Relaxed point defects in EuYPd6 (P4/mmm)

Each is one defect in a periodic cell, named by the atoms that it adds and removes. Nearby atoms may have rearranged, and its site needn't be the most stable one. Unless it was free, the lattice is the bulk crystal's, which may come from another functional.

One interstitial C atom (CEu8Pd48Y8), relaxed in r2SCAN with the lattice free:
65
Lattice="8.2399 0 0 0 8.2712 0 -20.5997 0 16.5437" pbc="T T T"
Pd 6.191 0.018 0.006
C 2.071 2.077 0.006
Pd 4.159 2.077 0.006
Pd 8.224 2.077 0.006
Pd 6.191 4.135 0.006
Pd 2.071 4.169 0.006
Pd 0.014 6.213 0.006
Pd 4.129 6.213 0.006
Pd 2.071 8.256 0.006
Pd -2.048 2.077 2.104
Pd 2.071 2.077 2.125
Eu -0.025 4.18 2.145
Eu 4.168 4.18 2.145
Pd -2.048 6.213 2.102
Pd 2.071 6.213 2.101
Eu -0.025 8.245 2.145
Eu 4.168 8.245 2.145
Pd -2.048 0.012 4.249
Pd 2.071 0.011 4.215
Pd -4.11 2.077 4.208
Pd 0.013 2.077 4.208
Pd -2.048 4.142 4.249
Pd 2.071 4.143 4.215
Pd -4.11 6.213 4.245
Pd 0.013 6.213 4.245
Y -4.114 0.015 6.248
Y 0.017 0.015 6.248
Pd -6.168 2.077 6.243
Pd -2.048 2.077 6.249
Y -4.114 4.139 6.248
Y 0.017 4.139 6.248
Pd -6.168 6.213 6.249
Pd -2.048 6.213 6.256
Pd -10.288 0.012 8.277
Pd -6.168 0.012 8.279
Pd -8.228 2.077 8.278
Pd -4.108 2.077 8.278
Pd -10.288 4.142 8.277
Pd -6.168 4.142 8.279
Pd -8.228 6.213 8.278
Pd -4.108 6.213 8.278
Y -12.343 0.015 10.309
Y -8.234 0.015 10.309
Pd -10.288 2.077 10.313
Pd -6.168 2.077 10.307
Y -12.343 4.139 10.309
Y -8.234 4.139 10.309
Pd -10.288 6.213 10.308
Pd -6.168 6.213 10.3
Pd -14.408 0.012 12.308
Pd -10.288 0.011 12.341
Pd -12.347 2.077 12.348
Pd -8.23 2.077 12.348
Pd -14.408 4.142 12.308
Pd -10.288 4.143 12.341
Pd -12.346 6.213 12.311
Pd -8.23 6.213 12.311
Pd -10.288 2.077 14.431
Eu -16.432 4.18 14.411
Eu -12.385 4.18 14.411
Eu -16.432 8.245 14.411
Eu -12.385 8.245 14.411
Pd -14.408 2.077 14.452
Pd -14.408 6.213 14.454
Pd -10.288 6.213 14.455
